Relaxed surfaces of Ba2Mg4Cu3Ni6 (R-3m)

Miller indices refer to the conventional cell with roughly a = 4.9 Å, c = 41.7 Å. A slab's termination, or an adsorbate's site, needn't be the most stable one. Unless it was free, the lattice is the bulk crystal's, which may come from another functional.

A (0001) slab (2 Ba, 3 Cu, 4 Mg and 6 Ni atoms), relaxed in r2SCAN:
15
Lattice="4.8579 0 0 -2.4289 4.207 0 0 0 26.4175" pbc="T T F"
Ba 0 0 7.836
Cu 2.429 1.402 9.31
Mg 0 2.805 9.981
Ni 1.215 0.701 11.246
Ni 3.643 0.701 11.246
Ni 2.429 2.804 11.246
Mg 0 2.805 12.779
Cu 0 0 13.209
Mg 2.429 1.402 13.638
Ni 0 1.403 15.172
Ni -1.214 3.506 15.172
Ni 1.214 3.506 15.172
Mg 2.429 1.402 16.436
Cu 0 2.805 17.108
Ba 0 0 18.581

A (0001) slab with Ba2 beyond the crystal's formula (4 Ba, 3 Cu, 4 Mg and 6 Ni atoms), relaxed in r2SCAN:
17
Lattice="4.8579 0 0 -2.4289 4.207 0 0 0 31.8362" pbc="T T F"
Ba 0 0 6.984
Ba 0 2.805 10.495
Cu 0 0 12.014
Mg 2.429 1.402 12.696
Ni 0 1.401 13.954
Ni -1.215 3.506 13.954
Ni 1.215 3.506 13.954
Mg 2.429 1.402 15.491
Cu 0 2.805 15.918
Mg 0 0 16.345
Ni 2.429 0.001 17.882
Ni 1.215 2.103 17.882
Ni 3.642 2.103 17.882
Mg 0 0 19.14
Cu 2.429 1.402 19.823
Ba 0 2.805 21.341
Ba 2.429 1.402 24.853

A (0001) slab with Ba4Cu6Mg8Ni4 beyond the crystal's formula (8 Ba, 12 Cu, 16 Mg and 16 Ni atoms), relaxed in r2SCAN:
52
Lattice="4.8579 0 0 0 8.414 0 0 0 39.7444" pbc="T T F"
Ba 1.079 2.779 8.768
Ba 1.35 6.986 8.768
Mg 3.676 0.64 10.615
Mg 3.611 4.847 10.615
Cu 1.251 0.638 11.286
Ni 2.359 2.707 11.339
Cu 1.177 4.845 11.286
Ni 0.069 6.914 11.339
Mg 4.851 2.761 12.679
Mg 2.436 6.968 12.679
Cu 2.479 4.191 13.183
Cu 4.808 8.398 13.183
Mg 2.42 1.4 13.697
Mg 0.009 5.607 13.697
Ni 4.852 1.409 15.137
Ni 3.661 3.509 15.147
Ni 2.434 5.616 15.137
Ni 3.626 7.716 15.147
Ni 1.224 3.508 15.15
Ni 1.205 7.715 15.15
Mg 2.428 1.404 16.453
Mg 0.001 5.611 16.453
Cu 0.006 2.805 17.11
Cu 2.423 7.012 17.11
Ba 2.43 4.204 18.52
Ba 4.856 8.411 18.52
Ba 4.856 2.808 21.225
Ba 2.43 7.015 21.225
Cu 0.006 0 22.634
Cu 2.423 4.207 22.634
Mg 2.428 1.401 23.291
Mg 0.001 5.608 23.291
Ni 4.852 1.396 24.607
Ni 1.205 3.504 24.594
Ni 3.626 3.502 24.597
Ni 2.434 5.603 24.607
Ni 1.224 7.711 24.594
Ni 3.661 7.709 24.597
Mg 2.42 1.405 26.047
Mg 0.009 5.612 26.047
Cu 4.808 2.821 26.561
Cu 2.479 7.028 26.561
Mg 4.851 0.044 27.066
Mg 2.436 4.251 27.066
Ni 2.359 0.098 28.406
Ni 0.069 4.305 28.406
Cu 1.251 2.167 28.459
Cu 1.177 6.374 28.459
Mg 3.676 2.165 29.13
Mg 3.611 6.372 29.13
Ba 1.079 0.026 30.977
Ba 1.35 4.233 30.977
